Relaxed structures from a DFT study of interstitial H near the interface of amorphous Hf0.5Zr0.5O2 on amorphous SiO2

They can include metastable forms and reference structures, such as a clean host or a free molecule. Learned potentials proposed many of the starting structures, and made any amorphous part.

A periodic cell (HHf20O150Si35Zr20, net moment 1 μB), relaxed in r2SCAN:
226
Lattice="11 0 0 0 11 0 0 0 24.4819" pbc="T T T"
O 7.076 3.72 0.063
Hf 8.016 7.362 0.133
Si 8.018 2.393 0.193
Zr 3.286 10.761 0.275
O 0.774 8.678 0.469
O 1.204 3.301 0.56
O 7.05 1.273 0.924
Hf 4.305 7.581 0.943
O 9.323 2.814 1.096
Zr 10.614 4.671 1.174
O 6.223 7.981 1.208
O 1.558 0.272 1.297
Hf 10.788 10.285 1.26
O 9.054 8.746 1.366
O 8.681 5.88 1.499
Zr 7.288 10.125 1.477
O 3.973 0.874 1.91
O 3.393 9.258 1.934
O 9.096 0.174 1.993
Zr 2.234 2.147 2.107
O 0.615 5.951 2.327
O 4.215 3.342 2.501
O 3.405 6.697 2.513
Hf 5.679 1.944 2.763
O 5.856 10.809 2.949
O 0.25 1.656 3.027
O 7.397 3.004 2.993
O 0.222 9.116 2.959
Hf 9.287 1.931 3.123
O 9.81 4.17 3.241
Hf 7.858 4.989 3.203
Hf 1.665 7.663 3.305
O 7.543 9.12 3.274
O 1.732 3.647 3.435
Zr 9.346 8.257 3.404
O 5.924 5.455 3.637
Zr 3.716 10.476 3.565
Zr 3.901 5.002 3.685
O 2.562 1.054 3.98
O 8.331 6.644 4.323
O 8.204 0.617 4.363
Zr 0.359 5.047 4.4
O 10.928 7.163 4.497
O 2.734 8.794 4.573
O 5.331 1.707 4.69
O 2.175 6.04 4.68
Zr 6.717 10.084 4.87
Hf 1.139 2.033 5.05
O 10.004 2.382 5.216
O 9.215 9.101 5.311
O 4.715 10.169 5.263
O 3.873 3.886 5.392
O 7.625 4.411 5.43
O 6.154 8.154 5.47
O 4.453 6.301 5.641
O 0.288 0.206 5.651
Zr 6.508 6.194 5.708
O 1.267 3.918 5.873
Zr 9.217 0.378 6.103
O 10.16 5.356 6.115
Hf 4.147 8.373 6.203
Zr 9.821 7.375 6.319
Hf 4.412 2.189 6.426
Zr 9.047 3.651 6.61
O 2.403 1.594 6.683
Hf 2.775 5.182 6.662
O 7.313 10.652 6.732
O 8.018 6.777 7.104
O 8.376 1.849 7.202
O 0.499 8.112 7.188
Zr 0.901 10.177 7.226
O 2.825 9.681 7.408
O 4.894 0.536 7.569
O 3.227 7.018 7.585
O 5.901 2.88 7.675
O 9.857 10.337 7.776
O 5.129 8.753 7.949
O 3.437 3.721 8.004
O 0.023 3.076 8.056
O 1.249 5.586 8.057
O 5.814 5.745 8.159
Zr 6.778 0.976 8.272
O 8.783 4.253 8.546
Zr 1.811 2.271 8.685
O 0.945 0.386 8.823
Hf 1.674 7.48 8.85
Hf 7.768 6.03 8.997
Hf 4.035 10.337 9.01
Zr 10.823 4.691 9.241
Hf 5.109 4.006 9.327
O 9.763 6.536 9.296
Hf 4.903 7.364 9.376
O 3.415 1.271 9.565
O 8.421 1.139 9.704
O 3.202 8.508 9.741
O 0.428 8.944 9.7
O 6.07 10.452 9.677
Zr 10.136 10.804 9.816
O 6.923 7.586 9.873
O 3.848 5.768 10.035
O 5.97 2.204 10.162
O 1.465 3.727 10.31
O 6.888 4.614 10.267
O 1.105 6.345 10.567
Hf 7.995 2.903 10.658
O 9.034 9.246 10.689
O 9.898 3.628 10.902
Zr 10.414 7.683 10.99
O 3.976 3.611 11.127
Zr 7.047 9.354 11.073
Hf 4.282 1.644 11.432
O 5.113 8.277 11.371
O 3.903 10.564 11.363
O 10.608 0.76 11.453
Hf 2.616 5.104 11.501
Hf 0.398 2.53 11.696
O 9.012 6.588 12.04
Si 4.185 9.265 12.275
O 7.356 10.882 12.27
O 2.384 1.761 12.395
O 7.827 2.444 12.53
O 0.331 7.995 12.695
O 5.425 1.531 13.028
O 1.005 4.142 13.026
Si 6.998 1.186 13.143
O 3.452 5.888 13.13
O 7.277 8.164 13.102
O 2.937 8.653 13.105
Si 8.408 7.013 13.451
O 5.223 9.697 13.485
Si 1.943 1.313 13.884
O 0.338 1.779 13.858
H 10.692 1.106 14.106
O 1.888 10.758 14.141
Si 0.057 7.57 14.216
Si 6.165 8.633 14.243
O 7.717 5.818 14.289
O 9.614 4.053 14.369
Si 0.211 4.473 14.437
Si 4.309 6.015 14.48
O 5.357 7.277 14.53
O 9.461 7.757 14.455
Si 2.323 9.253 14.486
O 0.415 6.057 14.593
O 7.46 0.91 14.676
O 5.055 4.584 14.709
O 2.81 2.098 14.957
O 1.029 8.514 15.094
Si 8.402 4.703 15.251
O 7.029 9.37 15.404
O 3.436 9.284 15.653
O 0.707 3.832 15.842
Si 7.656 10.832 15.842
O 7.211 3.767 15.864
O 3.456 6.264 15.858
Si 5.595 3.881 16.071
O 9.225 10.899 16.311
O 4.934 2.421 16.372
Si 3.388 1.965 16.47
O 9.156 5.387 16.508
O 0.283 1.425 16.906
O 3.067 0.483 16.997
Si 3.375 9.915 17.14
O 6.87 0.263 17.178
Si 0.877 2.941 17.171
O 5.066 4.798 17.322
Si 4.187 6.175 17.309
O 2.481 2.908 17.424
Si 9.996 0.645 17.543
O 5.277 7.346 17.568
O 4.782 9.853 17.842
Si 8.921 5.699 18.068
O 2.381 9.041 18.06
O 9.145 1.799 18.329
O 7.587 6.525 18.254
Si 6.193 10.365 18.319
O 0.145 3.47 18.522
O 3.075 6.434 18.458
O 10.167 6.554 18.615
Si 6.431 7.504 18.694
O 7.022 9.015 18.662
O 10.365 10.561 18.687
O 8.702 4.33 18.89
Si 2.594 7.843 19.144
Si 9.687 3.095 19.158
O 5.996 0.26 19.625
O 1.2 7.582 19.845
Si 10.657 7.22 19.994
O 5.912 7.096 20.177
Si 9.904 10.202 20.208
O 3.644 8.343 20.287
O 9.871 8.597 20.343
O 8.434 10.768 20.553
Si 7.032 0.515 20.819
O 9.698 2.852 20.773
O 7.227 2.101 20.921
O 10.445 6.159 21.206
Si 4.729 7.543 21.196
O 10.949 10.908 21.229
Si 8.389 2.858 21.745
O 3.95 6.274 21.829
O 7.838 4.331 22.097
O 6.34 10.987 22.167
O 5.397 8.518 22.324
Si 0.448 0.326 22.705
O 1.01 1.865 22.709
O 1.044 7.499 22.664
O 5.222 4.215 22.776
Si 10.657 6.595 22.76
O 2.612 4.106 22.89
Si 3.897 5.132 22.997
O 1.742 10.27 23.03
Si 6.114 9.732 23.128
O 8.578 2.067 23.165
Si 6.713 4.635 23.238
O 9.425 7.471 23.261
Si 1.972 2.809 23.638
O 6.787 6.177 23.614
Si 1.612 8.66 23.6
O 10.782 5.361 23.812
O 10.428 0.001 23.884
O 7.489 9.335 23.892
O 3.19 8.588 23.976
O 3.09 1.805 24.254
O 3.948 5.901 24.413
O 5.248 10.258 24.412

A periodic cell (HHf20O150Si35Zr20, charge +1), relaxed in HSE06:
226
Lattice="11 0 0 0 11 0 0 0 24.4819" pbc="T T T"
O 7.028 3.703 0.091
Hf 8.013 7.365 0.136
Si 7.986 2.39 0.207
Zr 3.275 10.759 0.259
O 0.747 8.686 0.463
O 1.175 3.282 0.565
Hf 4.312 7.598 0.924
O 7.026 1.271 0.955
O 9.299 2.817 1.095
Zr 10.606 4.671 1.156
O 6.228 8.012 1.234
O 1.564 0.254 1.306
Hf 10.779 10.289 1.259
O 9.026 8.738 1.398
O 8.699 5.856 1.48
Zr 7.274 10.106 1.495
O 3.958 0.882 1.901
O 3.398 9.265 1.916
O 9.075 0.166 1.988
Zr 2.211 2.118 2.087
O 0.636 5.909 2.324
O 4.209 3.362 2.517
O 3.421 6.703 2.5
Hf 5.67 1.948 2.715
O 5.836 10.812 2.939
O 0.227 1.593 3.026
O 7.387 3.011 2.988
O 0.219 9.098 2.953
Hf 9.275 1.919 3.108
O 9.812 4.162 3.235
Hf 7.878 4.981 3.173
Hf 1.661 7.641 3.285
O 7.562 9.178 3.325
O 1.666 3.572 3.44
Zr 9.351 8.295 3.434
Zr 3.7 10.469 3.536
O 5.949 5.505 3.606
Zr 3.963 5.038 3.665
O 2.559 1.04 3.962
O 8.326 6.668 4.298
O 8.225 0.62 4.384
Zr 0.382 5.016 4.368
O 10.935 7.129 4.473
O 2.744 8.778 4.542
O 5.397 1.699 4.669
O 2.2 6.01 4.654
Zr 6.683 10.159 4.866
Hf 1.133 2.029 5.009
O 10.002 2.384 5.216
O 4.684 10.199 5.245
O 9.302 9.082 5.35
O 3.921 3.915 5.375
O 7.603 4.438 5.404
O 6.161 8.222 5.472
O 4.498 6.332 5.617
Zr 6.546 6.273 5.632
O 0.31 0.22 5.719
O 1.292 3.904 5.866
Zr 9.231 0.397 6.114
O 10.171 5.314 6.067
Hf 4.145 8.399 6.181
Zr 9.851 7.329 6.292
Hf 4.499 2.221 6.373
O 2.475 1.655 6.644
Zr 9.003 3.669 6.56
Hf 2.791 5.192 6.615
O 7.328 10.685 6.722
O 8.042 6.756 7.078
O 8.406 1.861 7.215
O 0.494 8.079 7.198
Zr 0.874 10.127 7.255
O 2.813 9.723 7.397
O 3.203 7.034 7.528
O 4.913 0.583 7.586
O 5.954 2.9 7.658
O 9.857 10.373 7.82
O 5.114 8.772 7.942
O 3.467 3.722 7.989
O 0.086 3.033 8.128
O 1.28 5.543 8.057
O 5.824 5.769 8.205
Zr 6.801 0.978 8.274
Zr 1.899 2.259 8.515
O 8.848 4.283 8.493
O 0.971 0.452 8.775
Hf 1.698 7.445 8.847
Hf 7.802 6.035 8.986
Hf 4.047 10.349 8.999
Zr 10.854 4.664 9.243
Hf 5.147 4.021 9.297
O 9.803 6.531 9.291
Hf 4.938 7.389 9.371
O 3.379 1.289 9.575
O 8.45 1.13 9.717
O 3.213 8.511 9.716
O 0.449 8.945 9.68
O 6.097 10.458 9.658
O 6.962 7.617 9.846
Zr 10.159 10.815 9.807
O 3.84 5.806 10.019
O 5.982 2.211 10.146
O 6.933 4.606 10.239
O 1.427 3.577 10.388
O 1.109 6.276 10.535
Hf 7.988 2.886 10.668
O 9.096 9.294 10.736
O 9.86 3.711 10.935
Zr 10.422 7.669 10.966
O 4.01 3.641 11.081
Zr 7.079 9.367 11.051
O 10.802 0.941 11.275
O 5.14 8.33 11.345
Hf 4.251 1.673 11.436
O 3.911 10.592 11.35
Hf 2.666 5.113 11.478
Hf 0.313 2.701 11.873
O 8.967 6.63 11.964
Si 4.2 9.294 12.264
O 7.338 10.877 12.259
O 2.372 1.882 12.432
O 7.873 2.41 12.535
O 0.386 7.795 12.658
O 5.438 1.56 12.995
Si 6.997 1.178 13.142
O 3.469 5.88 13.113
O 7.26 8.181 13.068
O 2.941 8.673 13.07
O 0.955 4.202 13.179
Si 8.392 7.029 13.393
O 5.213 9.711 13.494
Si 1.967 1.369 13.909
O 0.34 1.766 13.908
O 1.995 10.811 14.089
O 7.725 5.821 14.226
Si 0.058 7.565 14.208
Si 6.167 8.642 14.23
H 10.719 1.16 14.325
O 9.459 7.78 14.365
Si 2.331 9.288 14.448
O 9.62 4.082 14.463
Si 4.316 6.022 14.476
O 5.364 7.281 14.505
Si 0.199 4.536 14.604
O 7.447 0.899 14.671
O 5.048 4.589 14.713
O 0.403 6.113 14.784
O 2.794 2.155 15.004
O 0.976 8.625 14.997
Si 8.369 4.757 15.27
O 7.049 9.367 15.38
O 3.397 9.26 15.65
Si 7.665 10.826 15.838
O 7.193 3.808 15.872
O 3.472 6.285 15.851
O 0.687 3.851 15.977
Si 5.578 3.893 16.081
O 9.234 10.925 16.298
O 4.94 2.426 16.38
Si 3.398 1.97 16.501
O 9.069 5.506 16.512
O 0.292 1.414 16.945
O 3.082 0.475 16.973
Si 3.368 9.908 17.13
O 6.881 0.237 17.175
Si 0.897 2.912 17.269
O 5.03 4.793 17.326
Si 4.187 6.188 17.311
O 2.5 2.878 17.492
Si 9.993 0.638 17.561
O 5.312 7.318 17.577
O 4.789 9.829 17.798
Si 8.918 5.717 18.097
O 2.376 9.066 18.075
O 9.15 1.789 18.349
Si 6.183 10.349 18.309
O 3.074 6.472 18.448
O 7.596 6.513 18.405
O 0.182 3.405 18.634
O 10.182 6.551 18.621
Si 6.421 7.5 18.74
O 7.006 9.009 18.683
O 10.341 10.541 18.691
O 8.74 4.311 18.85
Si 9.688 3.074 19.194
Si 2.584 7.865 19.153
O 5.975 0.258 19.603
O 1.193 7.595 19.849
Si 10.655 7.225 20.001
O 5.872 7.114 20.211
Si 9.88 10.195 20.214
O 3.618 8.358 20.311
O 9.86 8.592 20.354
O 8.412 10.766 20.549
Si 7.001 0.498 20.807
O 9.642 2.849 20.805
O 7.178 2.082 20.94
O 10.445 6.163 21.211
Si 4.688 7.546 21.221
O 10.92 10.905 21.237
Si 8.33 2.846 21.765
O 3.908 6.271 21.834
O 7.788 4.317 22.128
O 6.307 10.942 22.14
O 5.364 8.486 22.375
Si 0.435 0.331 22.701
O 1.001 1.865 22.699
O 1.028 7.512 22.668
O 5.186 4.223 22.8
Si 10.652 6.598 22.761
O 2.586 4.107 22.911
Si 3.863 5.139 23.006
O 1.727 10.278 23.033
Si 6.096 9.718 23.134
O 8.523 2.055 23.182
Si 6.674 4.628 23.27
O 9.412 7.459 23.266
Si 1.948 2.806 23.639
Si 1.59 8.673 23.6
O 6.765 6.161 23.673
O 10.788 5.372 23.82
O 10.431 0.019 23.895
O 7.47 9.336 23.907
O 3.163 8.608 23.985
O 3.057 1.803 24.274
O 3.921 5.921 24.412
O 5.227 10.262 24.407

A periodic cell (HHf20O150Si35Zr20, net moment 1 μB), relaxed in HSE06:
226
Lattice="11 0 0 0 11 0 0 0 24.4819" pbc="T T T"
O 6.894 3.725 0.144
Si 7.856 2.411 0.246
Hf 7.987 7.37 0.157
Zr 3.267 10.827 0.185
O 1.134 3.277 0.549
O 0.638 8.819 0.479
Hf 4.278 7.675 0.881
O 6.911 1.298 1.004
O 9.207 2.84 1.066
O 1.626 0.28 1.246
Zr 10.576 4.672 1.159
O 6.202 8.034 1.237
O 8.973 8.75 1.399
Hf 10.772 10.465 1.372
O 8.69 5.888 1.516
Zr 7.216 10.098 1.502
O 3.965 0.926 1.847
O 3.359 9.283 1.912
O 8.955 0.186 1.981
Zr 2.196 2.125 2.046
O 0.651 5.901 2.286
O 4.179 3.417 2.528
O 3.454 6.752 2.474
Hf 5.635 1.984 2.711
O 0.133 1.412 2.838
O 5.801 10.81 2.945
O 7.355 3.05 3.01
O 0.204 9.142 2.956
Hf 9.228 1.927 3.096
O 9.815 4.152 3.214
Hf 7.901 5.009 3.238
Hf 1.67 7.676 3.251
O 7.535 9.173 3.336
O 1.5 3.465 3.402
Zr 9.339 8.303 3.404
Zr 3.71 10.484 3.504
O 6.005 5.57 3.642
Zr 4.054 5.129 3.667
O 2.525 1.038 3.89
Zr 0.409 5.019 4.34
O 8.199 0.637 4.385
O 8.389 6.69 4.357
O 10.975 7.144 4.421
O 2.731 8.791 4.535
O 2.236 6.003 4.594
O 5.374 1.68 4.657
Zr 6.676 10.159 4.875
Hf 1.159 2.031 4.998
O 10.036 2.373 5.152
O 4.679 10.188 5.225
O 3.948 3.912 5.319
O 9.333 9.114 5.312
O 7.661 4.46 5.439
O 6.188 8.206 5.491
O 0.32 0.212 5.613
O 4.521 6.323 5.596
O 1.34 3.915 5.817
Zr 6.593 6.266 5.771
O 10.212 5.323 6.027
Zr 9.251 0.368 6.082
Zr 9.9 7.351 6.238
Hf 4.169 8.394 6.16
Hf 4.518 2.239 6.368
O 2.494 1.638 6.585
Zr 9.095 3.65 6.565
Hf 2.836 5.186 6.584
O 7.364 10.672 6.718
O 8.152 6.833 7.111
Zr 0.949 10.152 7.133
O 8.467 1.846 7.201
O 0.537 8.116 7.153
O 2.859 9.691 7.394
O 3.277 7.026 7.511
O 4.954 0.597 7.576
O 6.015 2.904 7.604
O 9.941 10.349 7.769
O 3.525 3.7 7.922
O 5.168 8.8 7.894
O 0.115 3.039 7.992
O 1.307 5.585 7.964
O 5.984 5.791 8.053
Zr 6.85 0.992 8.273
Zr 1.925 2.241 8.515
O 8.92 4.296 8.467
O 1.043 0.42 8.67
Hf 1.748 7.489 8.782
Hf 7.908 6.053 9.003
Hf 4.108 10.364 8.993
Zr 10.956 4.638 9.183
Hf 5.237 4.017 9.251
O 9.907 6.513 9.321
Hf 5.022 7.419 9.319
O 3.425 1.298 9.564
O 6.172 10.442 9.633
O 8.518 1.1 9.71
O 3.288 8.504 9.695
O 0.504 8.925 9.726
O 7.023 7.63 9.824
Zr 10.245 10.749 9.763
O 4.053 5.766 9.876
O 6.069 2.216 10.082
O 1.522 3.556 10.187
O 7 4.612 10.193
O 1.268 6.311 10.429
Hf 8.07 2.875 10.639
O 9.18 9.256 10.777
O 9.944 3.691 10.892
Zr 10.522 7.596 10.993
Zr 7.156 9.368 11.046
O 0.031 0.94 11.067
O 4.097 3.658 11.054
O 5.186 8.326 11.334
O 4.022 10.603 11.294
Hf 2.827 5.207 11.42
Hf 4.258 1.688 11.461
Hf 0.426 2.676 11.825
O 8.955 6.58 11.876
Si 4.243 9.311 12.235
O 7.392 10.854 12.291
O 2.48 1.808 12.48
O 7.943 2.4 12.501
O 1.374 4.412 12.628
O 0.479 7.372 12.7
O 5.51 1.576 12.964
O 7.305 8.135 13.039
O 2.89 8.835 12.989
Si 7.064 1.186 13.139
O 3.607 6.026 13.073
Si 8.401 6.93 13.326
O 5.246 9.681 13.487
H 1.435 4.432 13.602
O 0.325 2.084 13.737
Si 1.783 1.438 13.926
O 7.736 5.704 14.144
O 1.706 10.862 14.132
Si 6.249 8.651 14.208
Si 0.088 7.356 14.252
O 9.491 7.628 14.304
Si 2.213 9.369 14.375
Si 4.368 6.101 14.491
O 5.475 7.299 14.581
O 7.461 0.943 14.69
O 4.987 4.618 14.74
O 0.961 8.524 14.92
O 9.54 4.015 14.954
O 2.613 2.134 15.11
O 0.367 5.99 15.063
Si 0.088 4.405 15.289
O 7.152 9.388 15.325
Si 8.227 4.832 15.426
O 3.302 9.346 15.56
Si 7.704 10.853 15.835
O 3.527 6.397 15.872
O 7.067 3.873 16.015
Si 5.454 3.881 16.11
O 4.875 2.387 16.309
O 9.243 10.945 16.358
Si 3.342 1.943 16.534
O 8.706 5.816 16.617
O 0.372 4.018 16.828
O 3.181 0.457 17.077
Si 3.377 9.88 17.072
O 6.857 0.173 17.167
O 0.352 1.352 17.154
Si 4.205 6.191 17.344
O 4.804 4.684 17.367
Si 9.989 0.601 17.643
O 2.538 2.826 17.63
O 5.529 7.076 17.617
O 4.836 9.591 17.624
Si 0.933 2.784 17.707
O 2.362 9.116 18.06
Si 8.94 5.755 18.208
Si 6.165 10.205 18.238
O 9.146 1.74 18.455
O 3.131 6.593 18.479
O 10.224 6.633 18.605
O 7.046 8.91 18.657
O 9.043 4.261 18.755
O 10.263 10.46 18.755
Si 6.486 7.401 18.873
O 7.689 6.38 18.962
O 0.344 2.994 19.196
Si 2.571 7.96 19.175
Si 9.727 2.961 19.366
O 5.856 0.089 19.541
O 1.184 7.673 19.87
Si 10.657 7.258 20.024
O 5.77 7.185 20.296
Si 9.77 10.172 20.274
O 3.561 8.477 20.363
O 9.815 8.574 20.454
O 8.275 10.707 20.562
Si 6.843 0.411 20.764
O 6.973 2.004 20.911
O 9.427 2.814 20.939
O 10.477 6.156 21.204
Si 4.573 7.595 21.275
O 10.745 10.95 21.305
Si 8.07 2.785 21.8
O 3.761 6.307 21.804
O 7.562 4.27 22.138
O 6.136 10.865 22.099
O 5.257 8.43 22.503
Si 0.331 0.397 22.734
O 0.918 1.921 22.664
O 0.955 7.564 22.717
Si 10.614 6.601 22.763
O 2.452 4.173 22.883
O 5.033 4.274 22.86
Si 3.716 5.206 23.003
O 1.628 10.343 23.005
O 8.264 1.998 23.209
O 9.331 7.415 23.233
Si 6.047 9.684 23.161
Si 6.526 4.649 23.329
Si 1.878 2.84 23.6
Si 1.482 8.764 23.627
O 6.682 6.173 23.732
O 10.753 5.379 23.823
O 7.448 9.337 23.878
O 10.388 0.159 23.989
O 3.067 8.709 23.984
O 3.033 1.848 24.172
O 3.771 6.014 24.387
O 5.221 10.232 24.463

A periodic cell (HHf20O150Si35Zr20, charge -1), relaxed in HSE06:
226
Lattice="11 0 0 0 11 0 0 0 24.4819" pbc="T T T"
O 6.89 3.725 0.135
Hf 7.995 7.367 0.153
Zr 3.282 10.831 0.184
Si 7.841 2.406 0.252
O 1.14 3.275 0.535
O 0.64 8.827 0.478
Hf 4.276 7.67 0.878
O 6.892 1.302 1.012
O 9.196 2.837 1.058
O 1.634 0.276 1.224
Zr 10.565 4.667 1.154
O 6.201 8.024 1.217
O 8.969 8.745 1.397
Hf 10.77 10.482 1.375
O 8.686 5.881 1.509
Zr 7.207 10.096 1.504
O 3.96 0.932 1.85
O 3.383 9.293 1.903
O 8.936 0.183 1.965
Zr 2.179 2.115 2.047
O 0.646 5.888 2.272
O 4.165 3.42 2.532
O 3.443 6.752 2.461
Hf 5.622 1.988 2.726
O 0.107 1.377 2.774
O 0.201 9.148 2.949
O 5.795 10.809 2.947
O 7.348 3.05 3.01
Hf 9.218 1.922 3.094
O 9.808 4.146 3.204
Hf 7.896 5.011 3.254
Hf 1.663 7.673 3.251
O 7.523 9.165 3.329
O 1.467 3.438 3.4
Zr 9.336 8.308 3.404
Zr 3.706 10.483 3.509
O 6 5.572 3.638
Zr 4.051 5.133 3.676
O 2.497 1.024 3.881
Zr 0.404 5.014 4.333
O 8.191 0.63 4.373
O 8.394 6.694 4.352
O 10.97 7.143 4.407
O 2.728 8.791 4.523
O 2.229 6.002 4.577
O 5.346 1.681 4.661
Zr 6.671 10.147 4.88
Hf 1.162 2.025 5.024
O 10.038 2.361 5.129
O 4.675 10.18 5.226
O 3.939 3.914 5.314
O 9.326 9.116 5.307
O 7.667 4.467 5.432
O 6.184 8.196 5.494
O 0.315 0.203 5.609
O 4.51 6.322 5.593
O 1.338 3.926 5.804
Zr 6.582 6.255 5.798
O 10.206 5.324 6.012
Zr 9.243 0.36 6.082
Zr 9.891 7.342 6.233
Hf 4.167 8.391 6.177
Hf 4.502 2.247 6.39
O 2.485 1.646 6.581
Zr 9.108 3.636 6.567
Hf 2.826 5.184 6.596
O 7.351 10.671 6.713
O 8.145 6.845 7.106
O 0.523 8.105 7.141
Zr 0.929 10.132 7.134
O 8.442 1.848 7.174
O 2.848 9.686 7.395
O 3.26 7.028 7.502
O 4.941 0.592 7.572
O 5.996 2.909 7.614
O 9.928 10.37 7.766
O 0.071 3.042 7.921
O 3.51 3.697 7.915
O 5.159 8.788 7.903
O 1.29 5.595 7.95
O 5.978 5.803 8.033
Zr 6.832 1.01 8.278
O 8.889 4.299 8.447
Zr 1.884 2.232 8.542
O 1.041 0.409 8.65
Hf 1.746 7.494 8.788
Hf 7.897 6.058 8.999
Hf 4.104 10.36 9.001
Zr 10.933 4.635 9.156
Hf 5.191 4.032 9.285
O 9.89 6.518 9.31
Hf 5.01 7.407 9.35
O 3.413 1.287 9.561
O 6.166 10.448 9.629
O 8.49 1.125 9.694
O 3.29 8.506 9.703
O 0.506 8.942 9.699
O 7.026 7.634 9.829
Zr 10.255 10.805 9.776
O 4.04 5.762 9.874
O 6.043 2.228 10.089
O 1.478 3.548 10.091
O 6.976 4.629 10.191
O 1.251 6.351 10.425
Hf 8.055 2.896 10.636
O 9.191 9.284 10.781
O 9.901 3.75 10.869
O 0.028 1.072 10.962
Zr 10.533 7.614 10.986
Zr 7.172 9.38 11.036
O 4.05 3.662 11.07
O 5.211 8.335 11.343
O 4.015 10.596 11.315
Hf 4.222 1.698 11.468
Hf 2.742 5.213 11.52
Hf 0.412 2.819 11.882
O 8.988 6.595 11.891
Si 4.274 9.312 12.257
O 7.393 10.875 12.275
O 2.443 1.798 12.458
O 7.922 2.426 12.499
O 1.321 4.449 12.55
O 0.487 7.472 12.705
O 5.494 1.582 12.96
O 2.966 8.776 13.039
Si 7.05 1.203 13.124
O 3.646 6.084 13.084
O 7.341 8.143 13.05
Si 8.438 6.937 13.342
O 5.289 9.698 13.495
O 0.254 1.977 13.687
Si 1.696 1.31 13.84
O 1.519 10.724 13.871
O 7.774 5.7 14.148
Si 6.289 8.666 14.215
Si 0.121 7.357 14.261
O 9.52 7.629 14.334
Si 2.192 9.363 14.348
Si 4.396 6.133 14.492
O 5.512 7.325 14.613
O 7.459 0.959 14.675
O 5.017 4.647 14.72
H 1.272 3.732 14.779
O 9.627 4.026 14.888
O 0.399 5.994 15.048
O 1.034 8.46 14.99
O 2.603 1.767 15.082
Si 0.154 4.435 15.338
O 7.192 9.405 15.332
Si 8.283 4.778 15.39
O 3.242 9.613 15.546
Si 7.718 10.881 15.823
O 7.099 3.809 15.937
O 3.569 6.423 15.887
Si 5.48 3.869 16.063
O 4.826 2.403 16.236
O 9.254 10.983 16.352
Si 3.31 1.913 16.508
O 8.72 5.722 16.632
O 0.201 4.117 16.938
O 0.34 1.413 17.13
Si 3.381 9.959 17.103
O 6.872 0.203 17.158
O 3.231 0.536 17.327
O 4.881 4.682 17.345
Si 4.257 6.181 17.343
O 2.477 2.943 17.449
Si 9.998 0.639 17.635
O 5.565 7.08 17.634
O 4.863 9.592 17.555
Si 0.887 2.862 17.683
O 2.401 9.096 18.045
Si 8.978 5.724 18.216
Si 6.173 10.215 18.205
O 9.156 1.762 18.471
O 3.177 6.565 18.485
O 10.273 6.606 18.587
O 7.064 8.932 18.639
O 10.296 10.491 18.737
O 9.039 4.272 18.876
Si 6.532 7.417 18.874
O 7.751 6.421 18.952
O 0.373 2.981 19.217
Si 2.611 7.939 19.159
Si 9.756 2.956 19.409
O 5.86 0.084 19.52
O 1.225 7.655 19.861
Si 10.693 7.249 20.002
Si 9.795 10.175 20.247
O 5.827 7.2 20.305
O 3.603 8.47 20.341
O 9.854 8.576 20.407
O 8.293 10.694 20.532
Si 6.858 0.395 20.738
O 6.995 1.988 20.896
O 9.463 2.761 20.981
O 10.496 6.164 21.197
Si 4.607 7.592 21.265
O 10.757 10.944 21.298
Si 8.083 2.756 21.807
O 3.788 6.3 21.781
O 7.582 4.247 22.13
O 6.154 10.845 22.072
O 5.263 8.426 22.507
Si 0.342 0.396 22.728
O 0.932 1.919 22.652
O 0.965 7.566 22.719
O 5.049 4.271 22.836
Si 10.621 6.606 22.758
O 2.466 4.171 22.869
Si 3.733 5.203 22.985
O 1.637 10.341 22.995
O 8.24 1.969 23.218
O 9.338 7.423 23.222
Si 6.061 9.682 23.154
Si 6.541 4.643 23.313
Si 1.891 2.839 23.592
Si 1.487 8.769 23.63
O 6.705 6.169 23.701
O 10.749 5.38 23.814
O 7.459 9.335 23.872
O 10.396 0.164 23.98
O 3.073 8.711 23.983
O 3.05 1.847 24.154
O 3.786 6.013 24.367
O 5.238 10.247 24.447
